Relaxed structures: Fddd Ag2SO4(011) on Pm-3m SrTiO3(110)

1 cell of Ag2SO4(011) on 2 of SrTiO3(110), with [100] along [1-10]; the film is strained by −3.6% and −4.4% in the plane and +7.0% along its normal. The learned potential PET-MAD placed the film on the substrate, for up to three pairs of terminations. DFT then relaxed up to 6 Å on each side of the interface, with the rest of the substrate held and the rest of the film rigid, and the same atoms of each slab alone.

The interface (20 Ag, 82 O, 10 S, 14 Sr and 14 Ti atoms), relaxed in r2SCAN+rVV10:
140
Lattice="0 5.5182 0 -7.804 0 0 0 0 53.76" pbc="T T F"
O -5.85 4.438 7.295
O -1.948 4.438 7.295
O -7.802 2.602 8.201
O -3.9 2.602 8.201
Ti -5.852 3.034 8.324
Ti -1.95 3.034 8.324
Sr -7.802 0.075 8.377
Sr -3.901 0.075 8.377
O -5.852 1.203 9.614
O -1.95 1.203 9.614
O -5.854 3.964 9.874
O -1.952 3.964 9.874
Ti -5.851 0.065 11.101
Ti -1.949 0.065 11.101
Sr -7.803 2.793 11.147
Sr -3.901 2.793 11.147
O -3.902 5.502 11.109
O 0 5.502 11.109
O -5.853 1.38 12.494
O -1.951 1.38 12.494
O -5.853 4.139 12.494
O -1.951 4.139 12.494
Sr -3.902 0 13.873
Sr 0 0 13.873
Ti -5.853 2.759 13.873
O -3.902 2.759 13.873
Ti -1.951 2.759 13.873
O 0 2.759 13.873
O -5.853 1.38 15.253
O -1.951 1.38 15.253
O -5.853 4.139 15.253
O -1.951 4.139 15.253
Ti -5.853 0 16.633
O -3.902 0 16.633
Ti -1.951 0 16.633
O 0 0 16.633
Sr -3.902 2.759 16.633
Sr 0 2.759 16.633
O -5.853 1.38 18.012
O -1.951 1.38 18.012
O -5.853 4.139 18.012
O -1.951 4.139 18.012
Sr -3.902 0 19.392
Sr 0 0 19.392
Ti -5.853 2.759 19.392
O -3.902 2.759 19.392
Ti -1.951 2.759 19.392
O 0 2.759 19.392
O -5.835 4.158 20.718
O -1.968 4.161 20.719
O -5.835 1.401 20.823
O -1.969 1.406 20.829
Sr -3.906 2.791 22.104
Sr -0.003 2.752 22.13
O -0.001 5.495 22.087
Ti -5.876 0.02 22.154
Ti -1.945 0.024 22.159
O -3.9 5.482 22.198
O -5.917 3.951 23.381
O -1.89 3.953 23.383
O -5.905 1.166 23.659
O -1.899 1.163 23.677
O -3.899 2.661 24.739
Sr -3.911 0.114 24.827
Ti -5.834 2.885 24.876
Ti -1.975 2.903 24.885
Sr -0.006 0.076 24.97
O -0.003 2.632 24.984
O -5.769 4.22 26.048
O -2.002 4.263 26.049
O -5.608 1.378 26.642
O -2.197 1.467 26.713
Ag -7.778 3.542 27.306
Ag -3.876 4.162 27.388
O -7.567 0.388 27.631
S -6.243 0.982 27.927
S -2.395 1.526 28.177
O -3.712 2.13 28.482
O -5.426 0.021 28.699
O -2.415 0.157 28.762
O -6.434 2.187 28.799
O -1.347 2.331 28.848
Ag -0.67 4.614 29.794
Ag -4.747 3.508 29.996
Ag -4.097 0.74 30.685
Ag -0.061 1.763 30.735
O -6.647 3.915 31.233
O -2.7 4.281 31.248
O -0.137 0.079 32.34
O -3.994 2.559 32.339
S -2.796 3.421 32.456
S -6.714 4.769 32.454
O -5.513 0.106 32.569
O -1.568 2.597 32.571
O -6.811 3.925 33.673
O -2.924 4.259 33.676
Ag -1.645 0.732 34.072
Ag -5.536 1.952 34.072
Ag -0.898 3.477 35.067
Ag -4.796 4.704 35.07
O -3.516 1.177 35.462
O -7.428 1.507 35.469
O -4.872 2.838 36.571
O -0.925 5.318 36.571
S -7.531 0.661 36.687
S -3.646 2.01 36.685
O -2.444 2.865 36.8
O -6.303 5.356 36.802
O -3.743 1.166 37.904
O -7.66 1.5 37.907
Ag -6.381 3.491 38.303
Ag -2.468 4.712 38.303
Ag -5.634 0.718 39.298
Ag -1.728 1.945 39.301
O -0.448 3.936 39.693
O -4.36 4.266 39.701
O -1.804 0.079 40.803
O -5.661 2.559 40.802
S -4.463 3.421 40.918
S -0.578 4.769 40.916
O -7.18 0.106 41.031
O -3.235 2.597 41.034
O -0.668 3.916 42.132
O -4.578 4.265 42.138
Ag -3.2 0.741 42.612
Ag -7.096 1.941 42.615
Ag -2.538 3.461 43.518
Ag -6.449 4.737 43.514
O -5.039 1.14 44.038
O -1.147 1.522 44.036
O -6.349 2.893 45.058
O -2.449 5.289 45.075
S -1.282 0.668 45.257
S -5.181 2 45.254
O -3.944 2.831 45.373
O -0.043 5.358 45.372
Ag -0.648 3.431 46.2
Ag -4.562 4.754 46.202
O -5.371 1.207 46.476
O -1.467 1.466 46.477

The strained slab of Fddd Ag2SO4(011) alone (20 Ag, 40 O and 10 S atoms), relaxed in r2SCAN+rVV10:
70
Lattice="0 5.5182 0 -7.804 0 0 0 0 33.6" pbc="T T F"
O -1.929 1.234 7.016
O -5.824 1.464 7.017
Ag -6.682 3.434 7.258
Ag -2.781 4.78 7.259
O -3.354 2.847 8.14
O -7.259 5.372 8.129
S -6.021 0.682 8.246
S -2.119 2.012 8.25
O -0.944 2.895 8.457
O -4.85 5.313 8.457
O -2.266 1.136 9.454
O -6.168 1.556 9.454
Ag -4.76 3.472 9.971
Ag -0.859 4.737 9.964
Ag -4.11 0.75 10.883
Ag -0.2 1.937 10.885
O -6.629 3.939 11.349
O -2.729 4.286 11.352
O -0.161 0.094 12.456
O -4.017 2.575 12.456
S -2.819 3.436 12.572
S -6.738 4.785 12.57
O -5.536 0.121 12.685
O -1.591 2.612 12.687
O -6.835 3.94 13.789
O -2.948 4.274 13.792
Ag -1.669 0.747 14.188
Ag -5.56 1.968 14.188
Ag -0.922 3.493 15.183
Ag -4.819 4.72 15.186
O -3.54 1.193 15.578
O -7.452 1.523 15.586
O -4.896 2.853 16.688
O -0.949 5.334 16.687
S -7.555 0.677 16.803
S -3.67 2.026 16.801
O -2.468 2.881 16.916
O -6.327 5.372 16.919
O -3.767 1.181 18.021
O -7.684 1.515 18.024
Ag -6.405 3.506 18.419
Ag -2.492 4.727 18.419
Ag -5.658 0.734 19.415
Ag -1.751 1.961 19.418
O -0.471 3.952 19.81
O -4.384 4.282 19.817
O -1.828 0.094 20.919
O -5.685 2.575 20.918
S -4.487 3.436 21.035
S -0.602 4.785 21.033
O -7.204 0.121 21.148
O -3.259 2.612 21.15
O -0.691 3.932 22.248
O -4.602 4.281 22.255
Ag -3.224 0.756 22.729
Ag -7.119 1.956 22.731
Ag -2.562 3.477 23.634
Ag -6.473 4.752 23.63
O -5.063 1.155 24.154
O -1.171 1.537 24.152
O -6.373 2.909 25.174
O -2.473 5.304 25.191
S -1.306 0.683 25.374
S -5.204 2.015 25.37
O -3.968 2.846 25.489
O -0.067 5.374 25.489
Ag -0.672 3.446 26.316
Ag -4.585 4.769 26.319
O -5.395 1.222 26.592
O -1.491 1.482 26.594
